Relaxed surfaces of InZr7C8Hf2Sb (P-6m2)

Miller indices refer to the conventional cell with roughly a = 3.3 Å, c = 58.8 Å. A slab's termination, or an adsorbate's site, needn't be the most stable one. Unless it was free, the lattice is the bulk crystal's, which may come from another functional.

A (10-19) slab (64 C, 16 Hf, 8 In, 8 Sb and 56 Zr atoms), relaxed in r2SCAN with the first 97 atoms held:
152
Lattice="3.3347 0 0 1.6673 64.5037 0 0 0 30.3179" pbc="T T F"
C 1.667 46.785 11.746
C 3.335 11.094 11.809
Zr 3.335 30.614 11.989
C 3.335 49.677 11.967
Hf 1.667 9.486 12.153
Zr 1.667 33.436 12.179
C 1.667 52.608 12.206
Zr 3.335 36.28 12.38
C 3.335 7.896 12.505
C 3.335 60.496 12.523
Hf 1.667 39.115 12.576
Zr 3.335 17.986 12.74
Zr 1.667 6.257 12.835
Sb 1.667 20.566 12.824
Sb 3.335 27.647 12.786
Zr 3.335 41.955 12.775
In 3.335 56.358 12.805
Zr 1.667 59.052 12.94
Hf 1.667 44.795 12.973
C 1.667 16.515 13.144
C 3.335 4.624 13.168
In 3.335 23.912 13.246
Zr 3.335 47.625 13.168
C 1.667 31.31 13.347
Zr 3.335 14.777 13.431
Zr 1.667 50.462 13.365
Hf 1.667 3.03 13.518
C 3.335 34.228 13.58
Zr 3.335 53.276 13.552
C 1.667 13.208 13.792
C 1.667 37.119 13.801
C 3.335 1.428 13.864
C 3.335 39.928 13.986
Zr 3.335 11.544 14.111
C 1.667 42.812 14.204
Zr 3.335 64.315 14.205
C 3.335 45.621 14.389
C 1.667 9.93 14.452
C 1.667 62.651 14.524
Zr 1.667 29.451 14.632
C 1.667 48.513 14.61
Hf 3.335 8.322 14.796
Zr 3.335 32.272 14.823
C 3.335 51.444 14.849
Zr 3.335 61.09 14.889
Zr 1.667 35.117 15.023
C 1.667 6.733 15.148
Hf 3.335 37.951 15.219
C 1.667 59.333 15.167
Zr 1.667 16.823 15.383
Sb 1.667 26.483 15.429
Zr 1.667 40.792 15.418
In 1.667 55.194 15.448
Zr 3.335 5.093 15.478
Sb 3.335 19.402 15.467
Hf 3.335 43.631 15.616
Zr 3.335 57.889 15.583
C 1.667 3.461 15.811
C 3.335 15.351 15.787
Zr 1.667 46.462 15.811
In 1.667 22.749 15.889
C 3.335 30.146 15.99
Zr 3.335 49.299 16.008
Zr 1.667 13.613 16.074
Hf 3.335 1.866 16.161
C 1.667 33.065 16.223
Zr 1.667 52.112 16.195
C 3.335 12.045 16.435
C 3.335 35.955 16.444
C 1.667 0.264 16.508
C 1.667 38.765 16.629
Zr 1.667 10.381 16.754
C 3.335 41.649 16.847
Zr 1.667 63.151 16.848
C 1.667 44.458 17.032
C 3.335 8.766 17.095
C 3.335 61.488 17.167
Zr 3.335 28.287 17.275
C 3.335 47.35 17.253
Hf 1.667 7.158 17.439
Zr 1.667 31.108 17.466
C 1.667 50.28 17.492
Zr 1.667 59.927 17.532
Zr 3.335 33.953 17.666
C 3.335 5.569 17.791
C 3.335 58.169 17.81
Hf 1.667 36.787 17.862
Zr 3.335 15.659 18.026
Zr 1.667 3.93 18.121
Sb 1.667 18.238 18.11
Zr 3.335 39.628 18.061
In 3.335 54.031 18.091
Zr 1.667 56.725 18.226
Hf 1.667 42.467 18.259
C 1.667 14.188 18.431
C 3.335 2.297 18.455
Zr 3.335 45.298 18.454
In 3.335 29.709 6.896
Sb 3.335 32.914 7.072
C 1.667 39.38 8.848
C 1.667 45.051 9.242
Zr 1.667 31.738 9.351
Zr 3.335 34.44 9.635
C 1.667 50.681 9.595
Zr 1.667 37.532 9.801
C 3.335 53.917 9.82
Sb 1.667 28.916 9.87
Hf 3.335 40.16 9.966
Zr 1.667 43.195 10.221
Hf 3.335 45.838 10.374
Zr 3.335 51.707 10.511
C 3.335 32.492 10.716
Zr 1.667 48.933 10.671
In 1.667 25.552 10.819
C 1.667 35.388 10.781
Zr 1.667 54.476 10.848
Zr 1.667 15.828 10.944
C 3.335 14.394 11.118
C 3.335 38.27 11.126
C 1.667 41.125 11.331
C 3.335 43.949 11.529
Zr 1.667 12.676 11.586
C 1.667 28.887 18.295
C 3.335 32.067 18.519
Zr 1.667 48.264 18.525
Hf 1.667 0.712 18.756
Zr 3.335 12.407 18.825
Zr 3.335 50.999 18.828
C 1.667 10.765 19.028
C 3.335 37.654 18.958
C 1.667 63.634 19.135
Zr 3.335 9.199 19.32
C 3.335 43.336 19.334
Zr 3.335 61.997 19.436
C 1.667 7.567 19.708
C 1.667 60.387 19.828
Hf 3.335 5.999 19.971
Zr 3.335 58.77 20.111
C 1.667 4.415 20.39
C 1.667 57.083 20.536
In 1.667 52.967 20.618
Zr 3.335 2.779 20.668
Zr 1.667 14.48 20.708
Sb 3.335 17.195 20.689
C 3.335 13.28 20.884
Zr 3.335 55.599 20.866
C 1.667 1.163 21.058
Hf 1.667 64.092 21.299
C 3.335 62.493 21.742
Zr 1.667 60.932 21.996
C 3.335 59.212 22.483
Zr 1.667 57.801 22.663

A (1 0 -1 10) slab (64 C, 16 Hf, 8 In, 8 Sb and 56 Zr atoms), relaxed in r2SCAN with the first 58 atoms held:
152
Lattice="3.3347 0 0 0 65.7206 0 0 0 25.2866" pbc="T T F"
C 1.667 20.82 10.815
Zr 0 40.6 10.847
C 0 5.716 10.928
Sb 0 31.957 10.905
Zr 0 19.072 11.032
C 0 54.002 10.973
Zr 1.667 4.087 11.203
In 0 28.207 11.214
Hf 1.667 43.424 11.157
C 1.667 17.49 11.33
C 1.667 56.921 11.329
C 0 2.412 11.455
Zr 0 46.255 11.47
Zr 0 15.814 11.582
C 1.667 35.594 11.613
Zr 1.667 0.838 11.757
Hf 1.667 49.084 11.782
C 1.667 14.188 11.858
C 0 38.501 11.963
C 0 64.791 11.964
Hf 0 12.567 12.137
Zr 0 51.904 12.09
In 0 60.644 12.079
C 1.667 41.381 12.3
Zr 1.667 63.331 12.322
C 1.667 10.965 12.424
Zr 1.667 54.731 12.401
C 0 44.181 12.598
Zr 0 9.314 12.688
Zr 0 57.535 12.701
Zr 1.667 33.685 12.822
C 1.667 47.053 12.932
C 1.667 7.669 12.955
Zr 1.667 21.037 13.065
Zr 0 36.497 13.126
Hf 0 6.062 13.241
C 0 49.853 13.23
Sb 0 23.611 13.253
C 0 19.551 13.41
Zr 1.667 39.331 13.441
C 1.667 4.447 13.522
Sb 1.667 30.688 13.499
Zr 1.667 17.803 13.626
C 1.667 52.733 13.567
Zr 0 2.818 13.797
In 1.667 26.938 13.808
Hf 0 42.155 13.751
C 0 16.221 13.924
C 0 55.652 13.923
C 1.667 1.143 14.05
Zr 1.667 44.986 14.064
Zr 1.667 14.545 14.176
C 0 34.325 14.207
Hf 0 47.815 14.376
Zr 0 65.289 14.351
C 0 12.919 14.452
C 1.667 37.232 14.558
C 1.667 63.522 14.558
Sb 0 25.892 7.497
Zr 0 11.612 7.648
Zr 1.667 36.296 7.625
Zr 0 60 7.592
C 1.667 10.206 7.788
Zr 1.667 23.41 7.818
Sb 1.667 33.484 7.966
Zr 0 38.938 8.033
C 1.667 49.366 8
Hf 0 8.486 8.216
C 0 21.999 8.176
C 1.667 6.98 8.378
Zr 1.667 41.818 8.365
C 0 52.301 8.39
Zr 1.667 20.295 8.571
C 1.667 55.334 8.604
Zr 0 5.329 8.712
C 0 18.723 8.726
Hf 0 44.579 8.682
In 1.667 30.074 8.769
C 0 58.466 8.839
C 1.667 3.688 8.896
C 0 36.903 8.997
Zr 1.667 47.597 8.999
Zr 1.667 17.095 9.095
Hf 0 50.317 9.138
Zr 0 2.129 9.227
C 0 15.428 9.286
C 1.667 39.815 9.263
C 1.667 0.383 9.408
Zr 1.667 53.215 9.415
In 1.667 61.959 9.427
Hf 1.667 13.903 9.634
C 0 42.638 9.626
C 0 12.212 9.727
Zr 0 56.034 9.659
Zr 0 64.678 9.696
C 1.667 45.373 9.847
Zr 1.667 58.816 10.123
Zr 1.667 10.562 10.168
Zr 0 34.957 10.184
Sb 1.667 25.022 10.296
C 0 48.236 10.342
C 0 8.925 10.352
Zr 0 22.328 10.477
Zr 1.667 37.733 10.536
Hf 1.667 7.312 10.709
C 1.667 51.072 10.686
Zr 1.667 50.689 14.616
Hf 1.667 11.299 14.687
In 1.667 59.405 14.68
C 0 40.166 14.843
Zr 0 53.521 14.946
Zr 0 62.038 14.932
C 0 9.707 15.004
C 1.667 43.01 15.19
Zr 1.667 8.013 15.359
Zr 1.667 56.196 15.421
C 0 6.31 15.503
Zr 0 32.387 15.586
Hf 1.667 4.789 15.723
Zr 0 19.666 15.688
Sb 0 29.15 15.67
C 0 45.893 15.707
Zr 1.667 35.184 15.846
C 1.667 48.66 15.917
C 1.667 18.214 15.98
In 0 25.023 16.031
C 0 3.157 16.09
Sb 1.667 22.131 16.102
Zr 0 38.047 16.093
Zr 0 16.514 16.153
Zr 1.667 1.564 16.292
C 0 51.535 16.255
C 1.667 54.238 16.341
Hf 1.667 40.929 16.411
C 1.667 14.954 16.485
Zr 0 43.654 16.529
C 1.667 32.986 16.588
Zr 0 13.315 16.674
C 0 65.6 16.656
Zr 1.667 64.062 16.807
C 0 35.978 16.887
Hf 1.667 46.714 16.861
C 1.667 11.758 16.991
Zr 0 49.525 17.137
In 0 58.306 17.11
Hf 0 10.15 17.212
C 1.667 38.937 17.161
C 0 62.307 17.221
C 1.667 8.826 17.441
Zr 1.667 52.474 17.417
C 0 41.89 17.52
Zr 1.667 60.931 17.509
